Relaxed structures: Sb(0001) on HfO2(101) (tetragonal zirconia structure)

The metal film is strained to fit the substrate, and the learned potential PET-MAD placed it. DFT then relaxed the substrate's upper half and the film's two nearest planes, with the rest of the film rigid.

The strained film alone (42 Sb atoms), relaxed in r2SCAN+rVV10:
42
Lattice="-6.2853 3.5686 0 -6.2853 -14.2744 0 0 0 30.8042" pbc="T T F"
Sb -1.84 -2.283 15.748
Sb -11.736 -9.466 15.8
Sb -7.259 -9.443 15.75
Sb -4.528 -5.907 15.79
Sb -9.022 -5.848 15.78
Sb -6.394 -2.313 15.771
Sb -3.644 1.266 15.793
Sb -4.223 -3.468 17.247
Sb -9.601 -10.613 17.311
Sb -5.117 -10.604 17.262
Sb -6.912 -7.052 17.285
Sb -8.702 -3.476 17.345
Sb -6.022 0.091 17.278
Sb -1.526 0.093 17.314
Sb -7.145 -11.609 19.702
Sb -8.941 -8.04 19.702
Sb -4.452 -8.04 19.702
Sb -6.247 -4.471 19.702
Sb -8.043 -0.903 19.702
Sb -3.554 -0.903 19.702
Sb -5.35 2.666 19.702
Sb -11.336 -9.23 21.213
Sb -6.846 -9.23 21.213
Sb -8.642 -5.661 21.213
Sb -4.152 -5.661 21.213
Sb -5.948 -2.092 21.213
Sb -1.459 -2.092 21.213
Sb -3.254 1.476 21.213
Sb -9.24 -10.419 23.484
Sb -4.751 -10.419 23.484
Sb -6.547 -6.851 23.484
Sb -8.343 -3.282 23.484
Sb -3.853 -3.282 23.484
Sb -5.649 0.287 23.484
Sb -1.159 0.287 23.484
Sb -7.145 -11.609 24.994
Sb -8.941 -8.04 24.994
Sb -4.452 -8.04 24.994
Sb -6.247 -4.471 24.994
Sb -8.043 -0.903 24.994
Sb -3.554 -0.903 24.994
Sb -5.35 2.666 24.994

The substrate's slab alone (30 Hf and 60 O atoms), relaxed in r2SCAN+rVV10:
90
Lattice="-6.2853 3.5686 0 -6.2853 -14.2744 0 0 0 30.8042" pbc="T T F"
O -7.322 -12.677 5.5
O -7.322 -9.108 5.5
O -7.322 -5.539 5.5
O -7.322 -1.971 5.5
O -1.037 -1.971 5.5
O -10.786 -10.75 5.749
O -10.786 -7.182 5.749
O -4.501 -7.182 5.749
O -4.501 -3.613 5.749
O -4.501 -0.045 5.749
Hf -8.534 -10.643 6.448
Hf -11.754 -8.986 6.359
Hf -5.469 -8.986 6.359
Hf -8.534 -7.074 6.448
Hf -5.469 -5.418 6.359
Hf -8.534 -3.506 6.448
Hf -2.248 -3.506 6.448
Hf -5.469 -1.849 6.359
Hf -2.248 0.063 6.448
Hf -5.469 1.719 6.359
O -9.366 -12.484 7.045
O -9.366 -8.916 7.045
O -9.366 -5.347 7.045
O -3.081 -5.347 7.045
O -3.081 -1.779 7.045
O -6.664 -10.83 7.266
O -6.664 -7.262 7.266
O -6.664 -3.693 7.266
O -6.664 -0.125 7.266
O -0.379 -0.125 7.266
O -11.522 -9.038 8.417
O -5.237 -9.038 8.417
O -5.237 -5.47 8.417
O -5.237 -1.901 8.417
O -5.237 1.667 8.417
O -8.788 -10.706 8.719
O -8.788 -7.137 8.719
O -8.788 -3.569 8.719
O -2.503 -3.569 8.719
O -2.503 0 8.719
Hf -6.492 -10.706 9.303
Hf -9.635 -8.921 9.303
Hf -6.492 -7.137 9.303
Hf -9.635 -5.353 9.303
Hf -3.35 -5.353 9.303
Hf -6.492 -3.569 9.303
Hf -3.35 -1.784 9.303
Hf -6.492 0 9.303
Hf -0.207 0 9.303
Hf -3.35 1.784 9.303
O -7.376 -12.494 9.901
O -7.376 -8.926 9.901
O -7.376 -5.357 9.901
O -7.376 -1.789 9.901
O -1.091 -1.789 9.901
O -10.897 -10.822 10.186
O -10.897 -7.254 10.186
O -4.611 -7.254 10.186
O -4.611 -3.685 10.186
O -4.611 -0.117 10.186
O -9.482 -9.043 11.343
O -9.482 -5.475 11.343
O -3.196 -5.475 11.343
O -3.196 -1.906 11.343
O -3.196 1.662 11.343
O -6.76 -10.707 11.559
O -6.76 -7.138 11.559
O -6.76 -3.57 11.559
O -6.76 -0.001 11.559
O -0.474 -0.001 11.559
Hf -7.607 -12.44 12.152
Hf -10.673 -10.768 12.246
Hf -7.607 -8.871 12.152
Hf -10.673 -7.2 12.246
Hf -4.387 -7.2 12.246
Hf -7.607 -5.303 12.152
Hf -4.387 -3.631 12.246
Hf -7.607 -1.734 12.152
Hf -1.322 -1.734 12.152
Hf -4.387 -0.062 12.246
O -11.638 -8.967 12.861
O -5.352 -8.967 12.861
O -5.352 -5.398 12.861
O -5.352 -1.83 12.861
O -5.352 1.739 12.861
O -8.81 -10.879 13.096
O -8.81 -7.31 13.096
O -8.81 -3.742 13.096
O -2.524 -3.742 13.096
O -2.524 -0.173 13.096

The strained film alone (42 Sb atoms), relaxed in r2SCAN+rVV10:
42
Lattice="-6.2853 3.5686 0 -6.2853 -14.2744 0 0 0 30.8042" pbc="T T F"
Sb -11.964 -9.521 14.99
Sb -7.474 -9.521 14.99
Sb -9.27 -5.953 14.99
Sb -4.78 -5.953 14.99
Sb -6.576 -2.384 14.99
Sb -2.087 -2.384 14.99
Sb -3.883 1.184 14.99
Sb -9.835 -10.688 16.5
Sb -5.346 -10.688 16.5
Sb -7.141 -7.12 16.5
Sb -8.937 -3.551 16.5
Sb -4.448 -3.551 16.5
Sb -6.243 0.017 16.5
Sb -1.754 0.017 16.5
Sb -7.396 -11.694 18.912
Sb -9.192 -8.126 18.912
Sb -4.702 -8.125 18.912
Sb -6.498 -4.557 18.912
Sb -2.008 -4.557 18.912
Sb -3.804 -0.988 18.912
Sb -5.6 2.58 18.912
Sb -11.586 -9.315 20.422
Sb -7.097 -9.315 20.422
Sb -8.893 -5.746 20.422
Sb -4.403 -5.746 20.422
Sb -6.199 -2.178 20.422
Sb -1.709 -2.178 20.422
Sb -3.505 1.391 20.422
Sb -9.491 -10.505 22.693
Sb -5.002 -10.505 22.693
Sb -6.797 -6.936 22.693
Sb -8.593 -3.367 22.693
Sb -4.104 -3.367 22.693
Sb -5.9 0.201 22.693
Sb -1.41 0.201 22.693
Sb -7.396 -11.694 24.204
Sb -9.192 -8.126 24.204
Sb -4.702 -8.125 24.204
Sb -6.498 -4.557 24.204
Sb -2.008 -4.557 24.204
Sb -3.804 -0.988 24.204
Sb -5.6 2.58 24.204
